Relaxed structures from a DFT study of these cases:
- an In vacancy with added H near the interface of amorphous HfO2 on amorphous In2O3
- an In vacancy near the interface of amorphous HfO2 on amorphous In2O3

They can include metastable forms and reference structures, such as a clean host or a free molecule. Learned potentials proposed many of the starting structures, and made any amorphous part.

A periodic cell (Hf40In51O158, charge +1), relaxed in r2SCAN:
249
Lattice="11 0 0 0 11 0 0 0 26.2338" pbc="T T T"
O 7.796 3.75 0.043
O 9.574 7.132 0.227
Hf 7.728 8.158 0.237
O 5.85 9.409 0.315
Hf 5.836 5.346 0.394
In 1.936 5.668 0.43
O 0.074 4.601 0.466
O 4.105 6.306 0.503
O 1.074 0.869 0.581
In 9.834 0.25 0.661
O 7.74 0.948 0.801
O 2.791 3.678 1.006
O 2.769 9.731 1.058
In 4.161 8.236 1.234
In 5.78 0.294 1.474
In 0.83 2.931 1.451
O 3.848 1.267 1.641
O 6.841 7.035 1.731
O 8.703 9.33 1.681
In 10.826 8.243 1.815
O 9.946 2.005 1.922
O 1.693 7.214 1.935
In 7.957 2.839 2.163
O 5.746 4.497 2.194
In 2.177 0.143 2.461
O 6.156 1.939 2.796
In 4.261 3.024 2.776
O 1.177 4.744 3
O 0.286 10.092 2.968
O 8.435 4.66 3.139
O 4.386 7.505 3.209
O 1.47 1.948 3.296
In 7.491 8.995 3.317
O 5.716 10.112 3.291
In 6.686 5.831 3.529
In 2.579 6.341 3.616
O 10.222 7.393 3.742
In 10.326 5.255 3.774
In 10.39 1.428 3.907
O 8.338 1.913 4.231
O 3.645 4.479 4.231
O 2.747 10.441 4.49
In 6.394 0.817 4.672
O 7.323 7.466 4.67
O 4.321 1.915 4.756
O 10.554 3.353 4.794
In 1.725 3.532 4.759
In 4.322 8.907 4.823
In 0.894 9.393 4.871
O 7.98 10.295 4.878
O 2.293 7.849 5.11
O 6.641 4.819 5.453
O 10.975 0.394 5.584
In 9.183 7.451 5.644
In 8.432 3.469 5.657
O 1.324 5.398 5.74
In 5.078 3.471 5.875
O 9.425 5.455 5.921
O 5.074 10.567 6.115
In 3.186 0.7 6.174
O 4.671 7.357 6.198
O 6.689 2.089 6.434
O 10.526 8.851 6.431
In 9.216 10.561 6.417
O 1.995 2.462 6.547
In 2.87 6.383 6.78
In 6.162 6.262 7.079
O 4.339 4.735 7.288
In 10.945 4.891 7.32
O 9.738 3.084 7.392
O 7.681 9.081 7.426
In 0.376 1.519 7.548
O 7.958 7.618 7.546
O 1.722 10.748 7.697
In 5.809 0.298 7.976
O 9.641 0.494 8.134
O 4.075 1.573 8.073
O 1.808 4.906 8.342
O 7.505 5.067 8.43
O 10.81 6.834 8.424
O 2.331 7.664 8.357
In 0.626 8.989 8.49
In 3.156 3.391 8.584
O 7.236 9.675 8.617
O 5.417 6.898 8.959
In 8.495 3.109 9.152
In 8.988 6.4 9.261
O 4.553 10.203 9.317
O 7.002 1.34 9.362
O 1.422 2.121 9.396
In 4.008 8.271 9.485
In 2.784 0.352 9.595
O 10.122 4.538 9.697
O 9.98 9.242 9.773
In 1.356 6.153 9.903
In 8.712 10.98 9.943
In 6.111 5.348 10.104
O 4.423 3.968 10.213
O 1.885 9.586 10.304
O 9.437 1.888 10.72
In 5.549 2.168 10.826
O 7.194 3.662 10.794
O 8.094 7.099 10.946
In 0.242 3.027 10.985
O 3.086 7.054 11.019
O 3.682 1.331 11.234
O 1.638 4.648 11.48
O 0.351 7.094 11.504
In 9.666 8.39 11.67
In 3.677 5.251 12.033
O 5.696 5.853 12.033
O 8.658 10.273 11.989
In 1.892 8.53 12.069
O 6.672 1.322 12.338
In 8.175 2.869 12.448
O 0.868 1.761 12.749
O 10.066 3.835 12.742
In 7.181 6.98 12.894
In 2.927 2.156 12.978
In 10.987 5.622 13.002
O 4.361 3.594 13.188
O 5.945 8.716 13.203
O 0.155 9.232 13.199
In 6.925 10.508 13.257
O 9.272 7.156 13.446
In 10.099 10.988 13.477
O 3.169 9.038 13.579
O 9.139 1.74 13.987
O 3.803 6.101 14.112
O 7.095 3.667 14.219
O 1.366 4.158 14.234
O 3.564 1.015 14.588
Hf 0.049 2.719 14.569
O 6.326 6.379 14.722
O 0.611 6.602 14.725
O 8.756 9.611 14.658
Hf 5.282 4.459 14.825
Hf 4.578 8.097 14.769
In 2.154 10.463 14.776
O 0.392 0.608 15.103
O 6.781 0.498 15.154
Hf 10.298 8.161 15.16
Hf 2.28 5.608 15.497
Hf 7.84 2.352 15.63
O 9.614 3.755 15.625
O 1.112 8.92 15.689
O 3.476 3.978 15.913
O 6.208 8.655 15.918
O 3.795 9.814 16.087
Hf 4.834 0.696 16.219
O 9.056 6.656 16.249
O 5.814 2.702 16.292
O 3.305 7.263 16.298
Hf 7.992 10.199 16.522
O 9.059 0.953 16.569
O 0.847 2.524 16.551
Hf 7.029 6.977 16.622
O 5.631 5.412 16.784
O 9.952 9.453 16.902
Hf 9.33 4.843 17.276
Hf 2.222 8.631 17.347
Hf 0.019 0.873 17.388
O 1.634 5.157 17.359
O 7.996 3.335 17.48
O 6.186 10.865 17.527
O 3.579 1.261 17.633
Hf 2.496 3.234 17.648
O 7.805 8.493 17.831
O 1.428 10.506 17.866
Hf 6.185 4.044 18.048
O 0.596 7.584 18.091
O 7.604 5.693 18.298
O 4.326 3.52 18.561
O 10.536 4.543 18.782
Hf 9.883 8.712 18.836
O 8.431 10.51 18.82
O 1.433 1.78 18.937
O 10.022 1.659 19.044
O 3.108 9.151 19.152
Hf 6.529 9.771 19.153
O 5.793 7.906 19.29
Hf 2.858 0.246 19.374
Hf 1.147 5.925 19.35
O 3.081 6.382 19.535
O 2.071 3.996 19.635
O 8.999 7.298 19.922
O 4.9 10.765 19.954
Hf 0.181 3.025 20.139
O 6.065 4.536 20.118
Hf 7.099 6.478 20.249
O 10.453 10.003 20.259
Hf 3.985 7.782 20.45
Hf 8.911 0.681 20.451
Hf 4.043 3.732 20.537
O 7.164 1.868 20.612
O 0.445 7.513 20.607
O 3.627 1.771 20.795
O 7.159 10.302 21.083
O 0.237 4.987 21.184
O 1.881 10.846 21.207
O 8.398 5.192 21.275
O 9.546 2.561 21.374
O 5.441 6.801 21.477
Hf 5.591 0.841 21.562
Hf 0.815 9.178 21.71
Hf 9.865 6.594 21.838
Hf 7.416 3.557 21.856
O 1.06 2.551 22
O 3.166 4.788 21.99
O 7.778 7.638 22.034
O 2.751 8.175 21.986
O 5.335 2.909 22.175
O 9.302 0.197 22.409
O 9.994 8.591 22.63
Hf 2.448 1.141 22.833
O 4.233 10.982 22.754
Hf 8.041 9.62 22.912
Hf 1.287 4.508 23.01
O 6.417 4.88 23.166
O 0.683 6.545 23.155
Hf 10.199 1.868 23.324
Hf 6.406 6.895 23.385
O 6.763 0.403 23.553
O 8.166 2.85 23.554
Hf 4.415 4.455 23.634
O 6.151 8.919 23.652
O 2.989 2.877 23.832
O 1.155 9.126 23.79
O 0.796 0.687 23.855
O 9.275 6.316 23.898
O 4.49 6.519 23.876
Hf 2.602 7.392 23.936
O 10.741 3.737 24.038
O 2.489 5.279 24.512
Hf 5.023 10.365 24.553
Hf 10.486 7.925 24.657
O 8.591 9.048 24.811
O 3.145 0.494 24.871
O 3.523 8.949 24.927
O 9.336 1.207 25.072
Hf 7.415 1.854 25.153
In 9.455 4.869 25.438
O 6.877 6.614 25.401
O 5.075 3.863 25.481
Hf 1.754 10.176 25.535
O 1.298 7.411 25.565
O 5.51 1.109 25.669
In 3.603 2.259 25.908
O 10.873 9.523 26.221

A periodic cell (Hf40In51O158, charge +1), relaxed in r2SCAN:
249
Lattice="11 0 0 0 11 0 0 0 26.2338" pbc="T T T"
O 7.774 3.674 0.001
O 10.845 9.488 -0.001
O 9.534 7.125 0.249
Hf 7.699 8.104 0.241
Hf 5.763 5.357 0.342
O 5.788 9.382 0.32
O 10.994 4.549 0.458
In 1.873 5.611 0.454
O 4.021 6.288 0.475
O 1.013 0.835 0.574
In 9.785 0.216 0.664
O 7.699 0.884 0.76
O 2.713 3.627 0.994
O 2.705 9.705 1.075
In 4.092 8.197 1.244
In 5.712 0.272 1.438
In 0.745 2.872 1.443
O 3.776 1.241 1.631
O 6.695 6.947 1.593
O 8.646 9.319 1.684
In 10.811 8.245 1.831
O 1.664 7.189 1.95
O 9.878 1.94 1.974
In 7.906 2.83 2.112
O 5.678 4.466 2.126
In 2.09 0.132 2.463
O 6.115 1.914 2.72
In 4.232 3.013 2.742
O 1.088 4.713 2.943
O 0.231 10.071 3.047
O 8.334 4.669 3.078
O 1.337 1.909 3.316
O 4.316 7.508 3.257
O 5.651 10.172 3.327
In 6.574 5.863 3.426
In 7.506 9.197 3.382
In 10.224 5.221 3.66
In 2.454 6.373 3.691
O 10.178 7.338 3.675
In 10.266 1.4 4.019
O 8.246 2.011 4.198
O 3.58 4.502 4.178
O 7.236 7.51 4.468
O 2.669 10.555 4.533
In 6.367 0.925 4.669
O 4.331 1.997 4.722
In 1.67 3.546 4.669
In 4.251 9.057 4.734
O 10.487 3.388 4.859
In 0.805 9.532 5.027
O 7.947 10.398 5.01
O 2.284 7.978 5.138
O 6.512 4.933 5.389
In 9.095 7.474 5.495
In 8.342 3.557 5.642
O 1.365 5.509 5.625
O 10.676 0.358 5.752
In 4.876 3.652 5.901
O 9.369 5.476 5.858
In 3.175 0.847 6.188
O 5.079 10.697 6.202
O 6.686 2.335 6.356
O 1.801 2.519 6.46
O 4.669 7.886 6.48
O 10.463 8.783 6.496
In 8.918 10.278 6.831
In 2.733 6.69 6.854
In 6.165 6.376 6.96
In 10.96 4.786 7.065
O 7.831 7.88 7.095
O 4.272 5.187 7.211
In 0.275 1.544 7.543
O 9.667 3.123 7.518
O 4.195 2.27 7.587
O 1.835 10.935 7.702
In 5.908 1.101 7.918
In 5.462 9.199 7.995
O 7.303 10.457 8.232
O 1.697 5.008 8.268
O 1.713 7.734 8.331
O 9.977 0.168 8.48
O 7.406 5.268 8.466
In 0.523 9.417 8.591
In 3.118 3.634 8.671
In 8.488 7.188 8.939
O 5.931 7.41 8.886
O 10.281 5.826 8.97
O 4.591 10.762 8.998
O 1.475 2.24 9.35
In 8.387 3.538 9.251
O 6.931 2.005 9.447
O 9.78 8.721 9.523
In 2.781 0.454 9.709
In 1.407 6.299 9.868
In 8.373 0.307 9.999
O 10.043 4.748 9.971
O 4.439 4.348 10.149
In 6.125 5.782 10.166
O 1.488 10.018 10.473
O 9.406 2.124 10.697
In 0.353 2.99 11.004
O 3.053 7.085 10.983
O 7.998 7.173 10.981
In 5.485 2.696 11.076
O 7.212 4.061 11.061
O 3.636 1.69 11.196
O 6.551 0.17 11.373
O 1.635 4.675 11.444
O 0.402 7.183 11.467
In 9.695 8.36 11.611
In 2.005 8.62 11.918
O 8.954 10.335 11.89
In 3.652 5.413 12.056
O 5.608 6.079 12.085
O 6.696 1.388 12.277
In 8.334 3.003 12.447
O 0.868 1.664 12.698
O 10.23 3.838 12.798
In 0.065 5.675 12.885
O 4.504 3.646 13.045
In 7.254 6.934 12.952
In 2.903 2.322 13.094
In 10.391 0.074 13.248
O 0.247 9.196 13.236
In 7.176 10.331 13.265
O 9.379 7.118 13.401
O 6.022 8.635 13.351
O 3.209 9.074 13.517
O 9.207 1.686 13.923
O 7.092 3.466 14.133
O 1.6 3.941 14.17
O 3.951 6.07 14.201
O 3.582 1.028 14.561
Hf 0.09 2.698 14.587
O 8.764 9.495 14.642
O 0.697 6.473 14.693
In 2.183 10.435 14.745
Hf 5.378 4.409 14.825
O 6.703 6.068 14.752
Hf 4.543 8.139 14.776
O 6.838 0.423 15.079
O 0.451 0.601 15.086
Hf 10.377 8.13 15.1
Hf 2.363 5.546 15.504
Hf 7.894 2.268 15.59
O 9.641 3.718 15.58
O 1.171 8.865 15.677
O 3.555 3.904 15.898
O 6.151 8.482 15.971
O 3.833 9.793 16.03
Hf 4.867 0.674 16.174
O 5.868 2.645 16.261
O 9.181 6.626 16.279
O 3.296 7.225 16.309
O 9.1 0.902 16.543
Hf 8.053 10.146 16.493
O 0.849 2.504 16.569
Hf 7.095 6.882 16.603
O 5.638 5.372 16.791
O 10.02 9.455 16.884
Hf 9.382 4.8 17.251
O 1.688 5.099 17.342
Hf 0.05 0.809 17.373
O 8.028 3.294 17.427
Hf 2.219 8.566 17.369
O 6.223 10.801 17.455
O 3.608 1.205 17.596
Hf 2.535 3.17 17.639
O 7.864 8.446 17.798
O 1.471 10.457 17.855
Hf 6.223 3.991 18.034
O 0.615 7.531 18.1
O 7.649 5.631 18.288
O 4.367 3.445 18.552
O 10.575 4.488 18.761
Hf 9.884 8.66 18.803
O 8.441 10.471 18.797
O 1.466 1.725 18.921
O 10.053 1.591 19.028
O 3.154 9.105 19.145
Hf 6.542 9.732 19.112
O 5.83 7.871 19.307
Hf 2.887 0.196 19.362
Hf 1.168 5.867 19.354
O 3.096 6.344 19.52
O 2.101 3.94 19.617
O 9.021 7.245 19.914
O 4.933 10.752 19.91
Hf 0.202 2.963 20.121
O 6.096 4.481 20.099
Hf 7.12 6.43 20.236
O 10.454 9.935 20.243
Hf 8.921 0.626 20.435
Hf 4.066 3.675 20.525
Hf 3.999 7.73 20.457
O 7.175 1.817 20.599
O 0.472 7.45 20.615
O 3.629 1.718 20.789
O 7.166 10.248 21.056
O 0.252 4.926 21.164
O 1.889 10.78 21.186
O 8.414 5.142 21.272
O 9.557 2.502 21.35
O 5.44 6.716 21.456
Hf 5.605 0.787 21.553
Hf 0.816 9.12 21.708
Hf 7.422 3.509 21.84
Hf 9.881 6.54 21.829
O 1.062 2.486 21.979
O 3.168 4.73 21.967
O 7.774 7.586 22.019
O 2.761 8.121 21.995
O 5.344 2.854 22.157
O 9.299 0.138 22.393
O 9.99 8.533 22.624
O 4.228 10.93 22.736
Hf 2.446 1.083 22.81
Hf 8.031 9.565 22.895
Hf 1.295 4.446 22.998
O 0.688 6.483 23.139
O 6.413 4.825 23.152
Hf 10.195 1.806 23.307
Hf 6.391 6.847 23.359
O 6.755 0.351 23.53
O 8.172 2.799 23.535
Hf 4.41 4.402 23.614
O 6.123 8.872 23.621
O 0.79 0.619 23.834
O 2.971 2.826 23.804
O 1.135 9.06 23.799
O 9.284 6.261 23.895
O 4.478 6.462 23.872
O 10.743 3.671 24.017
Hf 2.579 7.327 23.95
O 2.475 5.219 24.505
Hf 4.995 10.307 24.543
Hf 10.455 7.873 24.667
O 8.558 8.994 24.797
O 3.121 0.447 24.858
O 3.488 8.903 24.941
O 9.328 1.157 25.056
Hf 7.395 1.79 25.126
O 6.879 6.567 25.344
In 9.413 4.776 25.38
O 5.025 3.817 25.463
Hf 1.721 10.143 25.522
O 5.473 1.072 25.634
O 1.254 7.336 25.572
In 3.559 2.228 25.889

A periodic cell (Hf40In51O158, charge +1), relaxed in r2SCAN:
249
Lattice="11 0 0 0 11 0 0 0 26.2338" pbc="T T T"
O 10.895 9.495 0.016
Hf 7.723 8.164 0.226
O 5.857 9.494 0.237
Hf 5.512 5.552 0.272
O 9.531 7.157 0.263
O 10.979 4.564 0.435
In 9.837 0.232 0.643
O 1.073 0.842 0.559
O 3.838 6.518 0.551
O 7.746 0.855 0.737
In 1.781 5.702 0.661
O 2.72 3.695 0.985
O 2.812 9.709 1.12
In 5.734 0.375 1.371
In 0.768 2.889 1.401
In 4.342 8.338 1.475
O 3.791 1.306 1.592
O 6.452 7.253 1.638
O 8.675 9.322 1.694
O 9.904 1.976 1.914
In 10.738 8.336 1.905
In 7.949 2.91 2.042
O 5.596 4.643 2.037
O 1.539 7.295 2.104
In 2.136 0.166 2.466
O 6.12 2.049 2.622
In 4.213 3.125 2.675
O 1.066 4.781 2.892
O 8.302 4.808 2.924
O 0.215 10.178 3.069
O 5.589 10.192 3.191
O 1.359 1.959 3.285
In 7.432 9.207 3.327
In 6.527 5.943 3.397
O 4.29 7.561 3.455
In 10.186 5.279 3.614
O 10.098 7.395 3.719
In 2.406 6.48 3.799
In 10.267 1.442 3.949
O 8.249 2.108 4.118
O 3.546 4.583 4.156
In 6.332 1.014 4.546
O 7.176 7.572 4.491
O 2.66 10.591 4.517
O 4.312 2.089 4.623
In 1.65 3.609 4.63
O 10.484 3.434 4.792
In 4.255 9.12 4.916
O 7.903 10.497 4.875
In 0.798 9.601 5.05
O 6.483 4.991 5.35
O 2.272 8.068 5.286
In 9.024 7.486 5.533
In 8.337 3.587 5.639
O 1.352 5.566 5.616
O 10.65 0.433 5.707
In 4.843 3.726 5.842
O 9.346 5.48 5.803
In 3.163 0.929 6.114
O 5.06 10.836 6.092
O 6.68 2.392 6.252
O 1.785 2.565 6.432
O 10.384 8.851 6.468
O 4.657 8.02 6.724
In 8.909 10.41 6.67
In 2.692 6.731 6.949
In 10.919 4.814 7.04
In 6.119 6.386 6.99
O 4.242 5.24 7.194
O 7.788 7.752 7.159
In 0.263 1.581 7.514
O 4.215 2.305 7.504
O 9.646 3.121 7.489
O 1.806 10.913 7.622
In 5.96 1.133 7.75
O 7.289 10.456 8.033
O 1.647 4.965 8.245
In 5.584 9.161 8.331
O 9.99 0.153 8.386
O 1.521 7.668 8.365
O 7.293 5.094 8.481
In 3.083 3.587 8.647
In 0.358 9.355 8.562
O 10.177 5.862 8.884
O 5.992 7.292 9.024
In 8.336 7.134 9.066
O 4.63 10.882 9.055
In 8.392 3.48 9.336
O 6.952 1.865 9.448
O 1.45 2.194 9.36
In 2.618 0.36 9.605
O 9.561 8.838 9.585
O 10.069 4.753 9.888
In 1.264 6.176 9.887
In 8.496 10.97 9.934
In 5.947 5.459 10.128
O 4.258 4.242 10.184
O 1.403 9.902 10.407
O 9.382 2.047 10.666
In 5.579 0.992 10.864
O 2.947 6.952 10.931
O 6.727 10.229 10.953
In 0.295 2.876 11.071
O 8.018 7.175 11.091
O 3.577 1.243 11.262
O 7.521 4.382 11.273
O 1.529 4.583 11.471
O 0.293 7.12 11.485
In 9.612 8.321 11.721
In 1.96 8.505 11.85
O 9.157 10.37 11.942
In 3.601 5.252 11.999
O 5.491 6.183 12.004
In 8.217 2.835 12.453
O 6.669 1.449 12.557
O 0.917 1.601 12.756
O 10.17 3.735 12.847
In 7.423 6.105 12.766
In 0.051 5.57 12.918
In 2.98 2.148 13.05
In 7.277 10.506 13.067
O 4.398 3.598 13.187
O 0.422 9.12 13.314
O 3.299 8.852 13.433
O 9.341 6.953 13.47
In 10.43 10.954 13.451
O 6.261 8.754 13.861
O 9.233 1.631 13.99
O 3.699 5.99 14.099
O 1.549 3.937 14.212
O 7.239 3.694 14.314
O 3.641 0.83 14.508
Hf 0.116 2.636 14.596
O 6.259 6.235 14.617
Hf 4.489 7.819 14.646
O 9.002 9.568 14.589
In 2.245 10.25 14.672
O 0.662 6.399 14.757
Hf 5.316 4.258 14.851
O 6.95 0.379 15.098
Hf 10.406 8.033 15.122
O 0.58 0.542 15.169
O 6.513 8.647 15.327
Hf 2.3 5.435 15.518
Hf 7.94 2.201 15.601
O 9.702 3.604 15.684
O 1.195 8.819 15.767
O 3.543 3.817 15.943
O 3.905 9.622 16.041
Hf 4.915 0.569 16.149
O 5.863 2.559 16.212
O 9.085 6.412 16.189
O 3.403 7.101 16.303
Hf 7.132 6.757 16.446
Hf 8.102 10.068 16.434
O 9.207 0.79 16.59
O 0.921 2.494 16.598
O 5.697 5.272 16.758
O 9.838 8.942 16.929
Hf 9.375 4.691 17.312
Hf 0.15 0.824 17.4
O 1.759 5.032 17.416
Hf 2.393 8.538 17.357
O 6.299 10.842 17.448
O 3.586 1.066 17.548
O 8.037 3.171 17.494
O 7.226 8.416 17.49
Hf 2.596 3.096 17.669
Hf 6.256 3.92 18.049
O 1.338 10.291 18.023
O 0.828 7.439 18.119
O 7.646 5.601 18.247
O 4.435 3.304 18.578
O 10.621 4.455 18.796
O 8.547 10.198 18.783
O 1.516 1.661 18.949
O 10.089 1.554 19.025
Hf 10.228 8.623 18.95
Hf 6.56 9.701 19.079
O 3.251 9.037 19.185
Hf 2.932 0.136 19.406
Hf 1.275 5.804 19.363
O 5.854 7.891 19.521
O 2.16 3.872 19.646
O 3.212 6.243 19.612
O 9.035 7.303 19.79
O 4.985 10.784 19.874
Hf 0.244 2.93 20.137
O 6.134 4.476 20.084
Hf 7.155 6.422 20.228
Hf 8.964 0.549 20.406
O 10.545 9.989 20.377
Hf 4.113 3.654 20.541
O 7.23 1.798 20.565
O 0.472 7.512 20.587
Hf 4.054 7.653 20.578
O 3.652 1.692 20.818
O 7.211 10.241 21.024
O 0.321 4.944 21.169
O 8.472 5.144 21.248
O 1.989 10.713 21.227
O 9.6 2.477 21.325
Hf 5.659 0.773 21.535
O 5.492 6.607 21.569
Hf 7.494 3.479 21.811
Hf 9.913 6.553 21.843
Hf 0.891 9.114 21.822
O 1.106 2.475 21.989
O 3.222 4.715 21.983
O 7.839 7.574 21.973
O 5.407 2.842 22.132
O 2.784 8.03 22.093
O 9.294 0.145 22.379
O 10.025 8.536 22.663
O 4.285 10.91 22.719
Hf 2.516 1.073 22.817
Hf 8.049 9.564 22.879
Hf 1.334 4.455 23.015
O 6.512 4.76 23.198
O 0.64 6.47 23.19
Hf 10.253 1.778 23.277
Hf 6.567 6.774 23.408
O 6.798 0.296 23.501
O 8.232 2.742 23.488
Hf 4.476 4.397 23.61
O 6.174 8.806 23.615
O 0.836 0.559 23.77
O 3.03 2.82 23.811
O 9.19 6.278 23.877
O 1.179 9.011 23.879
O 10.768 3.66 23.997
O 4.641 6.407 24.082
Hf 2.655 7.293 24.079
O 2.526 5.223 24.481
Hf 5.057 10.292 24.533
Hf 10.477 7.87 24.707
O 8.58 9.014 24.8
O 3.163 0.438 24.856
O 3.545 8.917 24.933
O 9.402 1.111 25.02
Hf 7.472 1.762 25.103
In 9.417 4.755 25.333
O 6.947 6.543 25.448
O 4.994 3.891 25.508
O 5.511 1.138 25.561
O 1.262 7.305 25.62
Hf 1.809 10.117 25.578
In 3.571 2.255 25.873
O 7.893 3.554 26.164

A periodic cell (Hf40In51O158, charge +2, net moment 1 μB), relaxed in r2SCAN:
249
Lattice="11 0 0 0 11 0 0 0 26.2338" pbc="T T T"
O 7.783 3.701 0.021
O 9.535 7.118 0.246
Hf 7.706 8.118 0.212
O 5.854 9.429 0.294
Hf 5.757 5.364 0.385
In 1.905 5.585 0.392
O 0.029 4.547 0.461
O 4.014 6.303 0.533
In 9.785 0.209 0.629
O 1.057 0.81 0.564
O 7.722 0.924 0.776
O 2.748 3.626 0.989
O 2.625 9.578 1.136
In 4.23 8.27 1.156
In 0.784 2.83 1.329
In 5.78 0.307 1.455
O 3.827 1.215 1.616
O 6.726 7.024 1.678
O 8.644 9.321 1.686
In 10.685 8.296 1.839
O 9.919 1.95 1.893
O 1.476 7.059 1.99
In 7.952 2.82 2.126
O 5.686 4.486 2.17
In 2.152 0.13 2.455
O 6.145 1.95 2.775
In 4.217 2.997 2.754
O 1.18 4.97 2.933
O 8.442 4.659 3.031
O 0.213 10.146 2.994
O 1.472 2.015 3.227
O 4.284 7.621 3.159
In 7.439 9.014 3.332
O 5.696 10.149 3.276
In 6.7 5.775 3.473
In 10.286 5.305 3.742
In 2.643 6.392 3.697
O 10.156 7.442 3.733
In 10.389 1.409 3.874
O 8.329 1.894 4.245
O 3.606 4.482 4.199
O 2.685 10.485 4.471
O 7.269 7.418 4.56
In 6.359 0.825 4.652
O 4.296 1.942 4.727
O 10.561 3.377 4.655
In 1.697 3.564 4.742
In 4.273 8.946 4.835
In 0.845 9.439 4.908
O 7.86 10.225 5.011
O 2.253 7.906 5.126
O 6.671 4.771 5.421
O 10.897 0.433 5.605
In 9.116 7.469 5.607
In 8.459 3.468 5.652
O 1.329 5.419 5.719
O 9.464 5.45 5.839
In 5.057 3.489 5.855
O 4.651 7.304 6.103
O 5.002 10.601 6.088
In 3.124 0.737 6.15
O 6.635 2.05 6.435
O 10.479 8.878 6.445
O 1.94 2.484 6.505
In 9.166 10.573 6.466
In 2.867 6.397 6.81
In 6.212 6.294 7.013
O 4.393 4.757 7.286
In 10.939 4.964 7.348
O 7.882 7.626 7.259
O 9.752 3.107 7.379
In 0.37 1.544 7.578
O 1.708 10.778 7.664
In 5.767 0.495 7.883
O 4.025 1.639 8.026
O 7.137 9.584 8.021
O 9.693 0.411 8.21
O 1.888 5.006 8.304
O 2.335 7.768 8.294
O 10.775 6.855 8.427
O 7.661 5.183 8.491
In 0.618 9.013 8.477
In 3.19 3.461 8.627
O 5.526 6.95 8.922
In 8.796 7.065 9.032
In 8.694 3.396 9.243
O 4.564 10.199 9.203
O 7.256 9.366 9.257
O 7.003 1.268 9.363
O 1.494 2.126 9.388
In 4.03 8.245 9.41
In 2.806 0.351 9.57
O 10.489 4.48 9.69
O 9.803 9.098 9.689
In 1.207 6.048 9.947
In 8.738 0.131 10.055
In 6.223 5.396 10.096
O 4.52 3.994 10.199
O 1.719 9.694 10.313
O 9.491 1.975 10.729
In 5.619 2.186 10.813
O 7.262 3.679 10.805
O 3.076 7.079 10.944
In 0.369 2.999 11.032
O 8.145 7.064 10.976
O 3.752 1.326 11.199
O 1.743 4.632 11.524
O 0.378 7.091 11.562
In 9.696 8.375 11.717
In 3.728 5.293 12.008
O 5.719 5.913 11.997
In 1.925 8.544 12.022
O 8.73 10.284 12.006
O 6.76 1.318 12.306
In 8.221 2.901 12.483
O 0.954 1.766 12.773
O 10.12 3.832 12.76
In 7.2 6.999 12.907
In 3.015 2.151 12.956
In 10.996 5.628 13.063
O 4.42 3.613 13.17
O 5.971 8.736 13.209
O 0.183 9.225 13.207
In 6.957 10.519 13.266
O 9.289 7.147 13.483
In 10.121 10.964 13.549
O 3.188 9.029 13.557
O 9.18 1.74 13.999
O 3.828 6.107 14.113
O 7.127 3.663 14.232
O 1.376 4.183 14.262
O 3.611 1.003 14.571
Hf 0.091 2.72 14.577
O 6.346 6.371 14.721
O 8.768 9.601 14.666
Hf 5.304 4.452 14.83
O 0.626 6.601 14.786
Hf 4.595 8.1 14.768
In 2.187 10.457 14.754
O 0.435 0.608 15.121
O 6.806 0.498 15.158
Hf 10.32 8.15 15.191
Hf 2.314 5.607 15.507
Hf 7.871 2.344 15.644
O 9.638 3.747 15.634
O 1.131 8.937 15.696
O 3.5 3.964 15.91
O 6.233 8.649 15.919
O 3.816 9.81 16.077
Hf 4.853 0.693 16.221
O 5.838 2.695 16.298
O 9.069 6.649 16.267
O 3.334 7.267 16.304
Hf 8 10.186 16.533
O 9.082 0.934 16.571
O 0.865 2.526 16.562
Hf 7.043 6.965 16.623
O 5.647 5.403 16.789
O 9.96 9.433 16.912
Hf 9.348 4.834 17.281
Hf 2.236 8.626 17.347
Hf 0.043 0.866 17.39
O 1.675 5.155 17.375
O 8.018 3.322 17.492
O 6.199 10.854 17.528
O 3.587 1.247 17.629
Hf 2.514 3.224 17.648
O 7.81 8.475 17.848
O 1.436 10.491 17.887
Hf 6.2 4.029 18.048
O 0.613 7.575 18.101
O 7.615 5.679 18.303
O 4.342 3.504 18.562
O 10.559 4.531 18.784
Hf 9.892 8.697 18.842
O 8.437 10.495 18.821
O 1.444 1.768 18.938
O 10.034 1.639 19.045
O 3.121 9.129 19.16
Hf 6.532 9.756 19.154
O 5.797 7.893 19.311
Hf 2.865 0.231 19.372
Hf 1.166 5.912 19.352
O 2.081 3.978 19.642
O 3.101 6.352 19.565
O 9.023 7.269 19.925
O 4.904 10.758 19.948
Hf 0.188 3.007 20.132
O 6.08 4.517 20.121
Hf 7.11 6.462 20.239
O 10.453 9.979 20.275
Hf 8.915 0.663 20.445
Hf 4.045 3.72 20.533
Hf 3.991 7.766 20.466
O 7.166 1.848 20.608
O 0.466 7.495 20.627
O 3.629 1.757 20.796
O 7.157 10.284 21.082
O 0.241 4.972 21.191
O 1.888 10.818 21.208
O 8.402 5.18 21.282
O 9.548 2.544 21.366
O 5.445 6.764 21.482
Hf 5.589 0.829 21.551
Hf 0.819 9.158 21.724
Hf 7.419 3.541 21.843
Hf 9.872 6.577 21.835
O 1.058 2.526 22
O 3.162 4.761 21.999
O 7.784 7.626 22.027
O 2.764 8.152 22.019
O 5.338 2.892 22.174
O 9.295 0.177 22.405
O 10.001 8.568 22.648
Hf 2.439 1.109 22.827
O 4.23 10.964 22.751
Hf 8.04 9.598 22.903
Hf 1.284 4.483 23.001
O 6.423 4.85 23.174
O 0.677 6.52 23.184
Hf 10.203 1.841 23.305
Hf 6.407 6.868 23.365
O 6.761 0.379 23.547
O 8.176 2.837 23.543
Hf 4.423 4.421 23.622
O 6.145 8.892 23.649
O 0.788 0.646 23.839
O 2.998 2.834 23.833
O 1.162 9.081 23.818
O 9.263 6.29 23.907
O 4.492 6.484 23.894
O 10.747 3.703 24.041
Hf 2.606 7.357 23.957
O 2.482 5.243 24.511
Hf 5.024 10.352 24.532
Hf 10.476 7.883 24.668
O 8.581 9.022 24.809
O 3.132 0.432 24.889
O 3.537 8.903 24.991
O 9.334 1.188 25.058
Hf 7.411 1.833 25.124
In 9.418 4.805 25.401
O 6.851 6.586 25.387
O 5.037 3.856 25.488
O 5.498 1.106 25.643
O 1.294 7.377 25.608
Hf 1.744 10.115 25.552
In 3.603 2.226 25.882
O 10.84 9.489 26.229
